Relaxed structures: Cmcm SrSn(010) on R3m Ga3PO7(11-20)

4 cells of SrSn(010) on 3 of Ga3PO7(11-20), with [100] along [1-10-1]; the film is strained by +3.9% and −2.9% in the plane and +0.0% along its normal. The learned potential PET-MAD placed the film on the substrate, for up to three pairs of terminations. DFT then relaxed up to 6 Å on each side of the interface, with the rest of the substrate held and the rest of the film rigid, and the same atoms of each slab alone.

The interface (45 Ga, 105 O, 15 P, 16 Sn and 16 Sr atoms), relaxed in r2SCAN+rVV10:
197
Lattice="5.0784 0 0 -1.2255 18.123 0 0 0 43.2" pbc="T T F"
O 3.245 5.592 6.683
O 1.143 11.633 6.683
O -0.958 17.674 6.683
O 2.529 2.172 7.003
O 0.427 8.213 7.003
O 3.405 14.254 7.003
Ga 4.08 0.81 7.159
Ga 1.978 6.851 7.159
Ga -0.123 12.892 7.159
O 0.578 3.773 7.451
O 3.555 9.814 7.451
O 1.454 15.855 7.451
P 1.433 2.618 8.013
Ga 4.478 5.201 8.012
P 4.41 8.659 8.013
Ga 2.377 11.242 8.012
P 2.309 14.7 8.013
Ga 0.275 17.283 8.012
O 0.347 1.507 8.306
O 3.325 7.548 8.306
O 1.223 13.589 8.306
O 3.062 0.136 8.526
O 0.961 6.177 8.526
O 3.938 12.218 8.526
O 2.009 2.864 9.407
O -0.092 8.905 9.407
O 2.885 14.946 9.407
O 3.542 5.067 9.696
O 1.44 11.108 9.696
O -0.661 17.149 9.696
Ga 4.318 0.369 9.918
Ga 2.216 6.41 9.918
Ga 0.115 12.451 9.918
Ga 3.219 3.46 10.683
Ga 1.117 9.501 10.683
Ga -0.984 15.542 10.683
O 4.454 2.02 10.778
O 2.352 8.061 10.778
O 0.251 14.102 10.778
O 1.076 5.498 11.045
O 4.053 11.539 11.045
O 1.952 17.58 11.045
O 1.142 0.465 12.25
Ga 0.545 2.241 12.25
O 2.166 3.157 12.25
O 4.554 4.089 12.25
P 0.172 5.502 12.25
O 4.119 6.506 12.25
Ga 3.522 8.282 12.25
O 0.065 9.198 12.25
O 2.453 10.13 12.25
P 3.149 11.543 12.25
O 2.018 12.547 12.25
Ga 1.421 14.323 12.25
O 3.042 15.239 12.25
O 0.352 16.171 12.25
P 1.048 17.584 12.25
O 1.004 5.539 13.513
O 3.981 11.58 13.513
O 1.879 17.621 13.513
O 4.494 2.01 13.748
O 2.393 8.05 13.748
O 0.291 14.091 13.748
Ga 3.234 3.419 13.788
Ga 1.133 9.46 13.788
Ga -0.969 15.501 13.788
Ga 4.285 0.398 14.657
O 3.443 5.03 14.697
Ga 2.183 6.439 14.657
O 1.342 11.071 14.697
Ga 0.082 12.48 14.657
O -0.759 17.112 14.697
O 2.054 2.518 14.932
O -0.047 8.559 14.932
O 2.93 14.6 14.932
O 3.217 0.136 16.195
O 0.527 1.068 16.195
P 1.223 2.481 16.195
O 0.091 3.486 16.195
Ga 4.573 5.261 16.195
O 1.116 6.177 16.195
O 3.504 7.109 16.195
P 4.2 8.522 16.195
O 3.069 9.527 16.195
Ga 2.472 11.302 16.195
O 4.093 12.218 16.195
O 1.402 13.15 16.195
P 2.099 14.563 16.195
O 0.967 15.567 16.195
Ga 0.37 17.343 16.195
O 2.054 2.518 17.458
O -0.047 8.559 17.458
O 2.93 14.6 17.458
Ga 4.285 0.398 17.733
O 3.443 5.03 17.693
Ga 2.183 6.439 17.733
O 1.342 11.071 17.693
Ga 0.082 12.48 17.733
O -0.759 17.112 17.693
O 4.494 2.01 18.642
Ga 3.234 3.419 18.602
O 2.393 8.05 18.642
Ga 1.133 9.46 18.602
O 0.291 14.091 18.642
Ga -0.969 15.501 18.602
O 1.004 5.539 18.877
O 3.981 11.58 18.877
O 1.879 17.621 18.877
O 1.142 0.465 20.14
Ga 0.545 2.241 20.14
O 2.166 3.157 20.14
O 4.554 4.089 20.14
P 0.172 5.502 20.14
O 4.119 6.506 20.14
Ga 3.522 8.282 20.14
O 0.065 9.198 20.14
O 2.453 10.13 20.14
P 3.149 11.543 20.14
O 2.018 12.547 20.14
Ga 1.421 14.323 20.14
O 3.042 15.239 20.14
O 0.352 16.171 20.14
P 1.048 17.584 20.14
O 0.975 5.529 21.421
O 1.885 17.636 21.402
O 3.919 11.598 21.456
O 0.266 14.025 21.542
O 4.466 2.01 21.611
O 2.372 8.008 21.605
Ga 1.154 9.438 21.641
Ga 3.252 3.481 21.679
Ga -0.926 15.474 21.694
Ga 4.336 0.398 22.518
O 3.39 5.163 22.511
O 1.231 11.03 22.538
O -0.708 17.142 22.524
Ga 2.059 6.462 22.606
Ga 0.053 12.522 22.616
O 0.033 8.399 22.769
O 1.986 2.847 22.892
O 3.467 14.494 23.17
O 1.254 15.582 23.488
O 2.968 9.489 23.746
O 4.774 3.435 23.888
P 4.148 8.546 23.924
Ga 2.469 11.346 23.881
O 1.533 13.127 23.854
Ga 0.599 17.289 23.869
P 1.032 2.713 24.047
P 2.199 14.534 24.04
O 3.399 0.112 24.077
O 0.705 1.194 24.106
Ga 4.365 5.321 24.073
O 1.04 5.992 24.176
O 3.453 7.188 24.169
O 4.206 11.921 24.204
O -0.211 8.989 25.234
O 1.593 3.2 25.411
O 2.465 14.697 25.529
O -0.173 17.094 25.525
O 1.759 11.011 25.579
Ga 4.871 0.352 25.65
O 3.531 5.073 25.683
Ga -0.105 11.046 25.724
Ga 1.718 5.243 25.822
Sr 2.131 8.629 26.289
Sr 3.639 2.951 26.868
Sr 1.719 16.601 26.955
Sr 2.24 12.812 27.175
Sn 0.235 5.64 28.07
Sn -0.617 10.334 28.309
Sn 1.065 1.131 28.357
Sn -0.446 14.717 28.408
Sn 0.57 7.962 29.764
Sn 0.821 3.486 30.03
Sn -0.088 12.477 30.154
Sn -0.31 17.038 30.17
Sr 3.115 5.797 30.542
Sr 3.486 1.175 30.721
Sr 2.25 14.822 30.743
Sr 2.432 10.343 30.757
Sr 0.567 3.476 33.457
Sr 0.26 8.006 33.457
Sr -0.046 12.537 33.457
Sr -0.352 17.068 33.457
Sn 3.257 1.214 34.167
Sn 2.951 5.744 34.167
Sn 2.645 10.275 34.167
Sn 2.338 14.806 34.167
Sn 3.107 3.478 36.111
Sn 2.801 8.008 36.111
Sn 2.495 12.539 36.111
Sn 2.188 17.07 36.111
Sr 0.725 1.209 36.632
Sr 0.418 5.74 36.632
Sr 0.112 10.27 36.632
Sr -0.194 14.801 36.632

The strained slab of Cmcm SrSn(010) alone (16 Sn and 16 Sr atoms), relaxed in r2SCAN+rVV10:
32
Lattice="5.0784 0 0 -1.2255 18.123 0 0 0 22.4" pbc="T T F"
Sr 3.057 3.449 6.659
Sr 2.751 7.979 6.659
Sr 2.444 12.51 6.659
Sr 2.138 17.041 6.659
Sn 0.67 1.184 7.202
Sn 0.364 5.715 7.202
Sn 0.058 10.246 7.202
Sn -0.249 14.776 7.202
Sn 0.516 3.449 9.125
Sn 0.209 7.98 9.125
Sn -0.097 12.511 9.125
Sn -0.403 17.041 9.125
Sr 3.209 1.183 9.829
Sr 2.903 5.713 9.829
Sr 2.596 10.244 9.829
Sr 2.29 14.775 9.829
Sr 0.517 3.444 12.557
Sr 0.21 7.975 12.557
Sr -0.096 12.505 12.557
Sr -0.402 17.036 12.557
Sn 3.207 1.182 13.268
Sn 2.901 5.712 13.268
Sn 2.595 10.243 13.268
Sn 2.288 14.774 13.268
Sn 3.057 3.446 15.212
Sn 2.751 7.976 15.212
Sn 2.445 12.507 15.212
Sn 2.138 17.038 15.212
Sr 0.675 1.177 15.733
Sr 0.368 5.708 15.733
Sr 0.062 10.238 15.733
Sr -0.245 14.769 15.733

The interface (45 Ga, 105 O, 15 P, 16 Sn and 16 Sr atoms), relaxed in r2SCAN+rVV10:
197
Lattice="5.0784 0 0 -1.2255 18.123 0 0 0 44.8" pbc="T T F"
O 3.942 5.158 7.257
O 1.84 11.199 7.257
O -0.261 17.24 7.257
O 1.837 2.683 7.602
O -0.264 8.724 7.602
O 2.713 14.765 7.602
Ga 3.347 3.605 7.662
Ga 1.246 9.646 7.662
Ga -0.856 15.687 7.662
O 4.804 3.301 8.851
O 2.703 9.342 8.851
O 0.602 15.383 8.851
O 3.316 0.133 8.978
P 1.054 2.513 8.952
Ga 4.659 5.542 8.953
O 1.214 6.174 8.978
P 4.031 8.554 8.952
Ga 2.557 11.583 8.953
O 4.191 12.215 8.978
P 1.93 14.595 8.952
Ga 0.456 17.624 8.953
O 0.621 1.079 9.079
O 3.598 7.12 9.079
O 1.496 13.161 9.079
O 1.909 2.976 10.094
O -0.192 9.017 10.094
O 2.785 15.058 10.094
O 3.539 5.052 10.444
O 1.438 11.093 10.444
O -0.664 17.134 10.444
Ga 4.298 0.363 10.468
Ga 2.196 6.404 10.468
Ga 0.095 12.445 10.468
O 4.461 2.017 11.402
Ga 3.253 3.471 11.379
O 2.36 8.057 11.402
Ga 1.152 9.512 11.379
O 0.259 14.098 11.402
Ga -0.949 15.553 11.379
O 1.045 5.531 11.674
O 4.022 11.572 11.674
O 1.921 17.613 11.674
O 1.142 0.465 12.903
Ga 0.545 2.241 12.903
O 2.166 3.157 12.903
O 4.554 4.089 12.903
P 0.172 5.502 12.903
O 4.119 6.506 12.903
Ga 3.522 8.282 12.903
O 0.065 9.198 12.903
O 2.453 10.13 12.903
P 3.149 11.543 12.903
O 2.018 12.547 12.903
Ga 1.421 14.323 12.903
O 3.042 15.239 12.903
O 0.352 16.171 12.903
P 1.048 17.584 12.903
O 1.004 5.539 14.167
O 3.981 11.58 14.167
O 1.879 17.621 14.167
O 4.494 2.01 14.402
Ga 3.234 3.419 14.442
O 2.393 8.05 14.402
Ga 1.133 9.46 14.442
O 0.291 14.091 14.402
Ga -0.969 15.501 14.442
Ga 4.285 0.398 15.31
Ga 2.183 6.439 15.31
Ga 0.082 12.48 15.31
O 3.443 5.03 15.35
O 1.342 11.071 15.35
O -0.759 17.112 15.35
O 2.054 2.518 15.585
O -0.047 8.559 15.585
O 2.93 14.6 15.585
O 3.217 0.136 16.848
O 0.527 1.068 16.848
P 1.223 2.481 16.848
O 0.091 3.486 16.848
Ga 4.573 5.261 16.848
O 1.116 6.177 16.848
O 3.504 7.109 16.848
P 4.2 8.522 16.848
O 3.069 9.527 16.848
Ga 2.472 11.302 16.848
O 4.093 12.218 16.848
O 1.402 13.15 16.848
P 2.099 14.563 16.848
O 0.967 15.567 16.848
Ga 0.37 17.343 16.848
O 2.054 2.518 18.112
O -0.047 8.559 18.112
O 2.93 14.6 18.112
O 3.443 5.03 18.347
O 1.342 11.071 18.347
O -0.759 17.112 18.347
Ga 4.285 0.398 18.387
Ga 2.183 6.439 18.387
Ga 0.082 12.48 18.387
O 4.494 2.01 19.295
Ga 3.234 3.419 19.255
O 2.393 8.05 19.295
Ga 1.133 9.46 19.255
O 0.291 14.091 19.295
Ga -0.969 15.501 19.255
O 1.004 5.539 19.53
O 3.981 11.58 19.53
O 1.879 17.621 19.53
O 1.142 0.465 20.793
Ga 0.545 2.241 20.793
O 2.166 3.157 20.793
O 4.554 4.089 20.793
P 0.172 5.502 20.793
O 4.119 6.506 20.793
Ga 3.522 8.282 20.793
O 0.065 9.198 20.793
O 2.453 10.13 20.793
P 3.149 11.543 20.793
O 2.018 12.547 20.793
Ga 1.421 14.323 20.793
O 3.042 15.239 20.793
O 0.352 16.171 20.793
P 1.048 17.584 20.793
O 4.019 11.595 22.027
O 1.896 17.566 22.048
O 0.997 5.553 22.06
O 4.416 1.961 22.211
Ga 3.237 3.449 22.332
O 2.366 8.081 22.348
Ga 1.125 9.518 22.335
O 0.369 14.127 22.339
Ga -0.958 15.479 22.304
Ga 4.247 0.4 23.221
O 3.393 5.114 23.211
O 1.377 11.158 23.232
Ga 0.044 12.524 23.22
Ga 2.101 6.472 23.286
O -0.813 17.024 23.325
O 1.901 2.68 23.408
O 3.068 14.452 23.441
O -0.203 8.822 23.475
O 4.772 3.324 24.445
O 3.046 0.364 24.594
P 1.002 2.5 24.601
Ga 4.573 5.308 24.629
O 0.497 1.044 24.715
Ga 2.438 11.544 24.694
O 4.175 12.022 24.692
Ga 0.407 17.349 24.678
O 1.102 6.161 24.777
P 4.213 8.603 24.813
P 2.472 14.569 24.845
O 1.509 13.349 24.933
O 3.683 7.167 24.957
O 2.933 9.481 24.994
O 1.68 15.857 25.055
O 1.677 2.969 25.914
O 3.582 14.488 25.925
O 0.103 8.912 25.996
Ga 3.63 3.019 26.317
O 4.171 4.843 26.405
O 1.841 11.318 26.441
O -0.156 17.126 26.469
Ga 1.892 9.514 26.706
Sr 2.642 17.91 26.68
Sr -0.27 12.386 26.913
Sr 0.358 6.713 27.155
Ga -0.372 15.539 27.404
Sr 0.72 3.156 28.326
Sn 2.203 14.923 28.887
Sn 3.109 9.809 29.066
Sn 2.911 5.601 29.306
Sn 3.134 1.054 29.512
Sn 2.29 12.399 30.484
Sn 2.718 7.86 31.148
Sn 2.026 16.773 31.146
Sn 2.998 3.356 31.18
Sr 0.169 10.091 31.477
Sr -0.371 14.542 31.488
Sr 0.605 0.915 31.705
Sr 0.315 5.636 31.65
Sr 3.014 3.285 34.429
Sr 2.707 7.816 34.429
Sr 2.401 12.347 34.429
Sr 2.094 16.878 34.429
Sn 0.626 1.023 35.139
Sn 0.319 5.554 35.139
Sn 0.013 10.085 35.139
Sn -0.294 14.615 35.139
Sn 0.476 3.287 37.083
Sn 0.169 7.818 37.083
Sn -0.137 12.349 37.083
Sn -0.444 16.879 37.083
Sr 3.171 1.018 37.604
Sr 2.865 5.549 37.604
Sr 2.559 10.08 37.604
Sr 2.252 14.611 37.604
